Relaxed structures: Rb3Na2I5

In Rb3Na2I5, a fraction x of the Na atoms was replaced by Cu. Every composition used one cell of 10 atoms with 2 of these sites, and the atoms and the lattice relaxed.

Rb3Na2I5 (Immm), relaxed in r2SCAN+rVV10 (our DFT code):
{"group": "Immm", "cell": {"a": 4.49, "b": 6.248, "c": 28.669}, "sites": [["I", "2c", 0, 0, 0.5], ["I", "4i", 0, 0, 0.2879], ["I", "4j", 0, 0.5, 0.3945], ["Na", "4j", 0, 0.5, 0.2872], ["Rb", "2a", 0, 0, 0], ["Rb", "4j", 0, 0.5, 0.1075]]}

Rb3Na2I5 (Immm), relaxed in AM05 (SIESTA):
{"group": "Immm", "cell": {"a": 4.615, "b": 6.363, "c": 29.109}, "sites": [["I", "2b", 0, 0.5, 0.5], ["I", "4i", 0, 0, 0.3945], ["I", "4j", 0, 0.5, 0.2871], ["Na", "4i", 0, 0, 0.2871], ["Rb", "2d", 0, 0.5, 0], ["Rb", "4i", 0, 0, 0.1083]]}

Rb3NaCuI5 (Imm2), unstable to distortion according to a learned potential, relaxed in PBEsol (our DFT code):
{"group": "Imm2", "cell": {"a": 4.472, "b": 6.245, "c": 26.99}, "sites": [["Cu", "2b", 0, 0.5, 0.7138], ["I", "2a", 0, 0, 0.2653], ["I", "2a", 0, 0, 0.5013], ["I", "2a", 0, 0, 0.7142], ["I", "2b", 0, 0.5, 0.3956], ["I", "2b", 0, 0.5, 0.6183], ["Na", "2b", 0, 0.5, 0.2851], ["Rb", "2a", 0, 0, 0.0061], ["Rb", "2b", 0, 0.5, 0.1142], ["Rb", "2b", 0, 0.5, 0.886]]}

Rb3NaCuI5 (Imm2), unstable to distortion according to a learned potential, relaxed in r2SCAN (our DFT code):
{"group": "Imm2", "cell": {"a": 4.544, "b": 6.398, "c": 27.243}, "sites": [["Cu", "2a", 0, 0, 0.7142], ["I", "2a", 0, 0, 0.3943], ["I", "2a", 0, 0, 0.6186], ["I", "2b", 0, 0.5, 0.2665], ["I", "2b", 0, 0.5, 0.5014], ["I", "2b", 0, 0.5, 0.7152], ["Na", "2a", 0, 0, 0.2843], ["Rb", "2a", 0, 0, 0.1144], ["Rb", "2a", 0, 0, 0.8854], ["Rb", "2b", 0, 0.5, 0.0056]]}

Rb3NaCuI5 (Imm2), unstable to distortion according to a learned potential, relaxed in r2SCAN+rVV10 (our DFT code):
{"group": "Imm2", "cell": {"a": 4.476, "b": 6.281, "c": 27.05}, "sites": [["Cu", "2a", 0, 0, 0.7141], ["I", "2a", 0, 0, 0.3948], ["I", "2a", 0, 0, 0.618], ["I", "2b", 0, 0.5, 0.2679], ["I", "2b", 0, 0.5, 0.5012], ["I", "2b", 0, 0.5, 0.7146], ["Na", "2a", 0, 0, 0.285], ["Rb", "2a", 0, 0, 0.1135], ["Rb", "2a", 0, 0, 0.8854], ["Rb", "2b", 0, 0.5, 0.0056]]}

Rb3NaCuI5 (Imm2), unstable to distortion according to a learned potential, relaxed in AM05 (SIESTA):
{"group": "Imm2", "cell": {"a": 4.598, "b": 6.306, "c": 27.646}, "sites": [["Cu", "2b", 0, 0.5, 0.7132], ["I", "2a", 0, 0, 0.2651], ["I", "2a", 0, 0, 0.5015], ["I", "2a", 0, 0, 0.7154], ["I", "2b", 0, 0.5, 0.3941], ["I", "2b", 0, 0.5, 0.6177], ["Na", "2b", 0, 0.5, 0.2842], ["Rb", "2a", 0, 0, 0.0056], ["Rb", "2b", 0, 0.5, 0.1169], ["Rb", "2b", 0, 0.5, 0.8863]]}

Rb3Cu2I5 (Immm), unstable to distortion according to a learned potential, relaxed in PBEsol (our DFT code):
{"group": "Immm", "cell": {"a": 4.431, "b": 6.225, "c": 25.611}, "sites": [["Cu", "4i", 0, 0, 0.2157], ["I", "2d", 0, 0.5, 0], ["I", "4i", 0, 0, 0.1167], ["I", "4j", 0, 0.5, 0.234], ["Rb", "2b", 0, 0.5, 0.5], ["Rb", "4i", 0, 0, 0.3773]]}

Rb3Cu2I5 (Immm), unstable to distortion according to a learned potential, relaxed in r2SCAN (our DFT code):
{"group": "Immm", "cell": {"a": 4.483, "b": 6.467, "c": 25.852}, "sites": [["Cu", "4j", 0, 0.5, 0.2841], ["I", "2c", 0, 0, 0.5], ["I", "4i", 0, 0, 0.2658], ["I", "4j", 0, 0.5, 0.3832], ["Rb", "2a", 0, 0, 0], ["Rb", "4j", 0, 0.5, 0.122]]}

Rb3Cu2I5 (Immm), unstable to distortion according to a learned potential, relaxed in r2SCAN+rVV10 (our DFT code):
{"group": "Immm", "cell": {"a": 4.438, "b": 6.311, "c": 25.664}, "sites": [["Cu", "4i", 0, 0, 0.284], ["I", "2b", 0, 0.5, 0.5], ["I", "4i", 0, 0, 0.3835], ["I", "4j", 0, 0.5, 0.2672], ["Rb", "2d", 0, 0.5, 0], ["Rb", "4i", 0, 0, 0.1215]]}
